Relaxed structures from a DFT study of NMe3 adsorbed on 4H-SiC(0001), with one OH on each top Si atom

They can include metastable forms and reference structures, such as a clean host or a free molecule. Learned potentials proposed many of the starting structures, and made any amorphous part.

A slab (C51H33NO12Si48), relaxed in r2SCAN+rVV10 with the first 36 atoms held:
145
Lattice="10.6518 0 0 -5.3259 9.2248 0 0 0 32" pbc="T T F"
H 0 0 5
H 5.326 0 5
H 2.663 1.538 5
H 7.989 1.538 5
H 0 3.075 5
H 5.326 3.075 5
H -2.663 4.613 5
H 2.663 4.613 5
H 0 6.15 5
H 5.326 6.15 5
H -2.663 7.688 5
H 2.663 7.688 5
C 0 0 6.098
C 5.326 0 6.098
C 2.663 1.537 6.098
C 7.989 1.537 6.098
C 0 3.075 6.098
C 5.326 3.075 6.098
C -2.663 4.612 6.098
C 2.663 4.612 6.098
C 0 6.15 6.098
C 5.326 6.15 6.098
C -2.663 7.687 6.098
C 2.663 7.687 6.098
Si 3.551 0 6.729
Si 8.877 0 6.729
Si 0.888 1.537 6.729
Si 6.213 1.537 6.729
Si -1.775 3.075 6.729
Si 3.551 3.075 6.729
Si 0.888 4.612 6.729
Si 6.213 4.612 6.729
Si -1.775 6.15 6.729
Si 3.551 6.15 6.729
Si -4.438 7.687 6.729
Si 0.888 7.687 6.729
C 3.552 0.001 8.617
C 8.877 0.001 8.617
C 0.888 1.537 8.615
C 6.214 1.536 8.617
C -1.775 3.075 8.617
C 3.551 3.077 8.617
C 0.888 4.611 8.617
C 6.214 4.612 8.616
C -1.774 6.151 8.617
C 3.551 6.152 8.617
C -4.438 7.686 8.616
C 0.888 7.686 8.617
Si 0.001 -0.001 9.245
Si 2.663 1.54 9.244
Si 7.989 1.538 9.248
Si 0 3.073 9.245
Si 5.327 3.074 9.245
Si -2.662 4.614 9.245
Si 2.663 4.615 9.247
Si 0.001 6.149 9.247
Si 5.327 6.148 9.245
Si -2.662 7.689 9.245
Si 2.663 7.689 9.248
Si 0.002 9.223 9.248
C 2.663 1.543 11.125
C 7.988 1.54 11.133
C 0 3.07 11.129
C 5.327 3.072 11.127
C -2.662 4.617 11.128
C 2.663 4.619 11.131
C 0.002 6.146 11.131
C 5.327 6.145 11.126
C -2.662 7.692 11.127
C 2.663 7.692 11.131
C -5.325 9.222 11.126
C 0.002 9.22 11.132
Si 1.776 0.007 11.76
Si 7.103 0.004 11.775
Si 4.439 1.534 11.759
Si 9.764 1.531 11.764
Si 1.775 3.081 11.761
Si 7.102 3.081 11.764
Si -0.886 4.606 11.763
Si 4.439 4.607 11.762
Si -3.55 6.157 11.76
Si 1.777 6.159 11.771
Si -0.887 7.681 11.765
Si 4.44 7.682 11.761
C 4.443 1.526 13.645
C 4.447 7.672 13.643
C 1.783 0.018 13.651
C 7.108 0.012 13.675
C 9.77 1.52 13.657
C 1.78 3.091 13.652
C 7.107 3.092 13.656
C -0.881 4.595 13.656
C 4.444 4.598 13.656
C -3.543 6.166 13.651
C 1.782 6.168 13.667
C -0.882 7.67 13.656
Si 2.677 1.557 14.258
Si 8.001 1.555 14.27
Si 0.013 3.054 14.261
Si 5.338 3.056 14.26
Si -2.65 4.632 14.26
Si 2.675 4.629 14.262
Si 0.012 6.132 14.266
Si 5.34 6.135 14.256
Si -2.652 7.707 14.26
Si 2.684 7.703 14.297
Si -5.312 9.202 14.257
Si 0.007 9.211 14.266
O 2.767 1.632 15.91
O 8.098 1.659 15.92
O 0.11 2.974 15.914
O 5.432 2.974 15.912
O -2.552 4.719 15.912
O 2.763 4.681 15.915
O 0.092 6.041 15.92
O 5.457 6.041 15.907
O 2.913 7.734 15.91
O -2.569 7.784 15.914
O -5.232 9.111 15.909
O 0.035 9.171 15.907
H 1.971 2.022 16.304
H 7.29 2.039 16.302
H -0.686 2.584 16.308
H 4.642 2.569 16.304
H 1.947 5.029 16.308
H 7.301 5.106 16.306
H -0.716 5.652 16.294
H 4.646 5.688 16.306
H -3.374 8.164 16.301
H 4.619 8.674 16.255
H -0.773 8.787 16.28
H 2.242 7.816 16.663
H -0.254 7.646 18.298
N 1.828 7.825 18.318
H 5.681 0.079 18.406
H 8.06 0.484 18.401
H 1.271 5.812 18.372
H 3.02 6.106 18.376
H 3.847 8.338 18.514
C 0.512 8.281 18.745
C 2.061 6.456 18.759
C 2.87 8.713 18.823
H 0.41 8.244 19.841
H 2.07 6.376 19.858
H 2.855 8.778 19.922

A slab (C51H33NO12Si48), relaxed in r2SCAN+rVV10 with the first 36 atoms held:
145
Lattice="10.6518 0 0 -5.3259 9.2248 0 0 0 32" pbc="T T F"
H 0 0 5
H 5.326 0 5
H 2.663 1.538 5
H 7.989 1.538 5
H 0 3.075 5
H 5.326 3.075 5
H -2.663 4.613 5
H 2.663 4.613 5
H 0 6.15 5
H 5.326 6.15 5
H -2.663 7.688 5
H 2.663 7.688 5
C 0 0 6.098
C 5.326 0 6.098
C 2.663 1.537 6.098
C 7.989 1.537 6.098
C 0 3.075 6.098
C 5.326 3.075 6.098
C -2.663 4.612 6.098
C 2.663 4.612 6.098
C 0 6.15 6.098
C 5.326 6.15 6.098
C -2.663 7.687 6.098
C 2.663 7.687 6.098
Si 3.551 0 6.729
Si 8.877 0 6.729
Si 0.888 1.537 6.729
Si 6.213 1.537 6.729
Si -1.775 3.075 6.729
Si 3.551 3.075 6.729
Si 0.888 4.612 6.729
Si 6.213 4.612 6.729
Si -1.775 6.15 6.729
Si 3.551 6.15 6.729
Si -4.438 7.687 6.729
Si 0.888 7.687 6.729
C 3.551 0.001 8.617
C 8.876 0.002 8.617
C 0.888 1.536 8.616
C 6.214 1.536 8.617
C -1.776 3.076 8.617
C 3.552 3.076 8.617
C 0.888 4.611 8.615
C 6.213 4.611 8.618
C -1.776 6.15 8.617
C 3.551 6.152 8.617
C -4.438 7.686 8.616
C 0.888 7.686 8.617
Si 2.664 1.539 9.245
Si 7.988 1.54 9.248
Si 0 3.074 9.244
Si 5.327 3.073 9.249
Si -2.664 4.612 9.248
Si 2.663 4.614 9.245
Si 0 6.148 9.245
Si 5.326 6.149 9.246
Si -2.663 7.688 9.245
Si 2.663 7.69 9.247
Si 0.001 9.223 9.247
Si 5.326 9.222 9.245
C 2.664 1.541 11.128
C 7.989 1.543 11.132
C 0.001 3.071 11.125
C 5.328 3.07 11.133
C -2.664 4.614 11.134
C 2.663 4.617 11.126
C 0 6.144 11.127
C 5.326 6.146 11.129
C -2.663 7.691 11.128
C 2.663 7.693 11.131
C 0.001 9.22 11.131
C 5.326 9.219 11.127
Si 1.775 0.006 11.76
Si 7.103 0.008 11.769
Si 4.438 1.531 11.765
Si 9.766 1.531 11.76
Si 1.776 3.081 11.76
Si 7.101 3.078 11.778
Si -0.888 4.605 11.763
Si 4.439 4.607 11.762
Si -3.551 6.155 11.764
Si 1.775 6.156 11.761
Si -0.887 7.68 11.761
Si 4.438 7.681 11.765
C -0.879 1.522 13.641
C 4.443 4.598 13.649
C 1.782 0.015 13.651
C 7.108 0.017 13.663
C 4.443 1.519 13.657
C 1.783 3.092 13.651
C 7.106 3.086 13.681
C -0.882 4.593 13.654
C -3.545 6.166 13.657
C 1.78 6.165 13.652
C -0.882 7.668 13.652
C 4.442 7.671 13.66
Si 8.011 1.55 14.297
Si 2.673 1.555 14.259
Si 0.013 3.051 14.256
Si 5.331 3.058 14.275
Si -2.649 4.63 14.269
Si 2.676 4.631 14.258
Si 0.012 6.128 14.26
Si 5.337 6.129 14.263
Si -2.65 7.706 14.26
Si 2.672 7.704 14.265
Si -5.313 9.21 14.258
Si 0.012 9.204 14.258
O 2.757 1.635 15.913
O 8.245 1.579 15.908
O 0.093 2.958 15.909
O 5.341 3.009 15.921
O -2.538 4.738 15.917
O 2.763 4.707 15.911
O 0.109 6.046 15.912
O 5.435 6.045 15.915
O -2.552 7.794 15.912
O 2.744 7.763 15.92
O -5.194 9.123 15.909
O 0.104 9.106 15.908
H 1.949 2.012 16.3
H -0.705 2.514 16.253
H 4.514 2.637 16.269
H 1.967 5.098 16.303
H 7.311 5.112 16.314
H 4.644 5.643 16.308
H -0.691 5.658 16.304
H 1.916 8.106 16.295
H -3.352 8.177 16.306
H -0.706 8.736 16.296
H 4.64 8.8 16.319
H 7.581 1.576 16.674
H 6.418 3.533 18.19
H 5.079 1.529 18.267
N 7.17 1.591 18.307
H 8.179 3.424 18.259
H 9.232 1.279 18.501
H 0.541 9.19 18.506
H 2.919 9.036 18.569
C 7.252 3.007 18.653
C 5.908 1.024 18.762
C 8.297 0.857 18.875
H 7.222 3.158 19.744
H 5.791 1.129 19.853
H 8.305 0.904 19.974

A slab (C51H33NO12Si48), relaxed in r2SCAN+rVV10 with the first 36 atoms held:
145
Lattice="10.6518 0 0 -5.3259 9.2248 0 0 0 32" pbc="T T F"
H 0 0 5
H 5.326 0 5
H 2.663 1.538 5
H 7.989 1.538 5
H 0 3.075 5
H 5.326 3.075 5
H -2.663 4.613 5
H 2.663 4.613 5
H 0 6.15 5
H 5.326 6.15 5
H -2.663 7.688 5
H 2.663 7.688 5
C 0 0 6.098
C 5.326 0 6.098
C 2.663 1.537 6.098
C 7.989 1.537 6.098
C 0 3.075 6.098
C 5.326 3.075 6.098
C -2.663 4.612 6.098
C 2.663 4.612 6.098
C 0 6.15 6.098
C 5.326 6.15 6.098
C -2.663 7.687 6.098
C 2.663 7.687 6.098
Si 3.551 0 6.729
Si 8.877 0 6.729
Si 0.888 1.537 6.729
Si 6.213 1.537 6.729
Si -1.775 3.075 6.729
Si 3.551 3.075 6.729
Si 0.888 4.612 6.729
Si 6.213 4.612 6.729
Si -1.775 6.15 6.729
Si 3.551 6.15 6.729
Si -4.438 7.687 6.729
Si 0.888 7.687 6.729
C 3.552 0.001 8.617
C 8.876 0.001 8.617
C 0.888 1.536 8.616
C 6.213 1.536 8.617
C -1.776 3.075 8.617
C 3.551 3.077 8.617
C 0.888 4.611 8.617
C 6.214 4.611 8.616
C -1.775 6.15 8.617
C 3.55 6.151 8.617
C -4.438 7.686 8.616
C 0.888 7.686 8.617
Si 2.663 1.539 9.244
Si 7.988 1.538 9.248
Si 0 3.073 9.245
Si 5.326 3.074 9.245
Si -2.663 4.613 9.245
Si 2.663 4.615 9.247
Si 0.001 6.148 9.247
Si 5.326 6.148 9.245
Si -2.662 7.689 9.245
Si 2.662 7.689 9.248
Si -5.326 9.223 9.245
Si 0.001 9.223 9.248
C 2.663 1.542 11.126
C 7.988 1.539 11.133
C -0.001 3.07 11.129
C 5.327 3.072 11.127
C -2.663 4.616 11.129
C 2.662 4.618 11.131
C 0.001 6.145 11.131
C 5.326 6.145 11.127
C -2.662 7.691 11.128
C 2.663 7.691 11.132
C 0.002 9.22 11.133
C 5.326 9.221 11.127
Si 1.775 0.006 11.76
Si 7.102 0.003 11.776
Si 4.438 1.533 11.76
Si 9.764 1.53 11.764
Si 1.775 3.08 11.761
Si 7.101 3.08 11.764
Si -0.887 4.605 11.763
Si 4.438 4.606 11.763
Si -3.55 6.156 11.761
Si 1.776 6.158 11.771
Si -0.888 7.68 11.765
Si 4.439 7.681 11.762
C 4.442 1.525 13.645
C 4.446 7.671 13.645
C 1.782 0.016 13.652
C 7.107 0.01 13.676
C 9.769 1.519 13.657
C 1.779 3.089 13.652
C 7.107 3.09 13.657
C -0.882 4.594 13.655
C 4.443 4.596 13.656
C -3.544 6.165 13.651
C 1.78 6.166 13.666
C -0.883 7.669 13.657
Si 2.676 1.556 14.258
Si 8.001 1.554 14.271
Si 0.012 3.053 14.261
Si 5.337 3.054 14.261
Si -2.651 4.631 14.261
Si 2.674 4.627 14.261
Si 0.011 6.13 14.265
Si 5.339 6.134 14.257
Si -2.653 7.705 14.26
Si 2.682 7.7 14.298
Si -5.313 9.201 14.258
Si 0.006 9.21 14.267
O 2.766 1.629 15.91
O 8.101 1.655 15.921
O 0.109 2.974 15.914
O 5.432 2.973 15.913
O -2.552 4.717 15.913
O 2.762 4.679 15.915
O 0.09 6.037 15.918
O 5.455 6.04 15.908
O 2.906 7.729 15.913
O -2.57 7.783 15.914
O -5.232 9.112 15.91
O 0.033 9.171 15.909
H 1.969 2.019 16.304
H 7.293 2.03 16.308
H -0.687 2.583 16.308
H 4.642 2.567 16.305
H 1.945 5.022 16.309
H 7.3 5.102 16.307
H -0.718 5.644 16.29
H 4.643 5.691 16.307
H -3.375 8.164 16.302
H 4.62 8.682 16.263
H -0.777 8.787 16.28
H 2.226 7.773 16.658
H -0.295 7.538 18.258
N 1.785 7.735 18.316
H 7.991 0.404 18.434
H 1.247 5.715 18.352
H 2.994 6.025 18.372
H 0.298 9.199 18.414
H 3.795 8.271 18.54
C 0.458 8.17 18.731
C 2.028 6.364 18.75
C 2.81 8.629 18.844
H 2.029 6.277 19.848
H 0.339 8.109 19.825
H 2.782 8.68 19.944

A slab (C51H33NO12Si48), relaxed in r2SCAN+rVV10 with the first 36 atoms held:
145
Lattice="10.6518 0 0 -5.3259 9.2248 0 0 0 32" pbc="T T F"
H 0 0 5
H 5.326 0 5
H 2.663 1.538 5
H 7.989 1.538 5
H 0 3.075 5
H 5.326 3.075 5
H -2.663 4.613 5
H 2.663 4.613 5
H 0 6.15 5
H 5.326 6.15 5
H -2.663 7.688 5
H 2.663 7.688 5
C 0 0 6.098
C 5.326 0 6.098
C 2.663 1.537 6.098
C 7.989 1.537 6.098
C 0 3.075 6.098
C 5.326 3.075 6.098
C -2.663 4.612 6.098
C 2.663 4.612 6.098
C 0 6.15 6.098
C 5.326 6.15 6.098
C -2.663 7.687 6.098
C 2.663 7.687 6.098
Si 3.551 0 6.729
Si 8.877 0 6.729
Si 0.888 1.537 6.729
Si 6.213 1.537 6.729
Si -1.775 3.075 6.729
Si 3.551 3.075 6.729
Si 0.888 4.612 6.729
Si 6.213 4.612 6.729
Si -1.775 6.15 6.729
Si 3.551 6.15 6.729
Si -4.438 7.687 6.729
Si 0.888 7.687 6.729
C 3.551 0.001 8.617
C 8.877 0.001 8.617
C 0.888 1.536 8.617
C 6.214 1.536 8.617
C -1.775 3.076 8.617
C 3.551 3.076 8.617
C 0.888 4.611 8.617
C 6.214 4.611 8.617
C -1.775 6.151 8.617
C 3.551 6.151 8.617
C -4.438 7.686 8.617
C 0.888 7.686 8.617
Si 2.663 1.539 9.246
Si 7.989 1.539 9.246
Si 0 3.073 9.246
Si 5.326 3.073 9.246
Si -2.663 4.614 9.246
Si 2.663 4.614 9.246
Si 0 6.148 9.246
Si 5.326 6.148 9.246
Si -2.663 7.689 9.246
Si 2.663 7.689 9.246
Si -5.326 9.223 9.246
Si 0 9.223 9.246
C 2.663 1.542 11.129
C 7.989 1.542 11.129
C 0 3.071 11.129
C 5.326 3.07 11.129
C -2.663 4.617 11.129
C 2.663 4.617 11.129
C 0 6.145 11.129
C 5.326 6.146 11.129
C -2.663 7.692 11.129
C 2.663 7.692 11.13
C 0 9.22 11.13
C 5.326 9.22 11.129
Si 1.775 0.006 11.764
Si 7.101 0.007 11.765
Si 4.438 1.531 11.764
Si 9.765 1.531 11.764
Si 1.775 3.082 11.764
Si 7.102 3.082 11.763
Si -0.888 4.606 11.764
Si 4.438 4.606 11.763
Si -3.55 6.157 11.764
Si 1.775 6.156 11.764
Si -0.887 7.681 11.764
Si 4.438 7.681 11.764
C 1.781 0.017 13.655
C 7.106 0.018 13.658
C 4.443 1.52 13.656
C 9.77 1.52 13.655
C 1.78 3.093 13.655
C 7.107 3.092 13.653
C -0.883 4.595 13.656
C 4.443 4.596 13.654
C -3.545 6.167 13.656
C 1.781 6.167 13.657
C -0.882 7.67 13.655
C 4.444 7.67 13.656
Si 2.674 1.557 14.264
Si 8.002 1.559 14.264
Si 0.012 3.055 14.264
Si 5.338 3.056 14.259
Si -2.651 4.632 14.265
Si 2.676 4.632 14.265
Si 0.012 6.13 14.265
Si 5.338 6.13 14.265
Si -2.651 7.707 14.264
Si 2.675 7.707 14.266
Si -5.314 9.205 14.265
Si 0.011 9.205 14.266
O 2.768 1.633 15.912
O 8.108 1.639 15.913
O 0.115 2.98 15.913
O 5.452 2.986 15.905
O -2.55 4.707 15.914
O 2.782 4.706 15.914
O 0.115 6.055 15.914
O 5.441 6.055 15.914
O -2.544 7.785 15.913
O 2.779 7.783 15.915
O -5.211 9.129 15.913
O 0.106 9.123 15.916
H 1.971 2.007 16.319
H 7.323 2.03 16.327
H -0.683 2.61 16.322
H 4.658 2.639 16.34
H 1.984 5.07 16.328
H 7.302 5.071 16.325
H -0.682 5.686 16.326
H 4.644 5.686 16.326
H 1.979 8.142 16.328
H -3.341 8.154 16.327
H -0.687 8.727 16.313
H 4.644 8.759 16.324
H 6.451 1.095 18.215
H 4.104 1.367 18.245
H 6.752 2.843 18.392
H 4.193 3.137 18.445
C 6.568 1.9 18.943
C 4.193 2.167 18.982
H 7.445 1.69 19.558
H 3.31 2.143 19.623
N 5.386 1.974 19.78
H 5.626 4.026 20.305
C 5.52 3.027 20.768
H 6.4 2.844 21.387
H 4.641 3.042 21.414
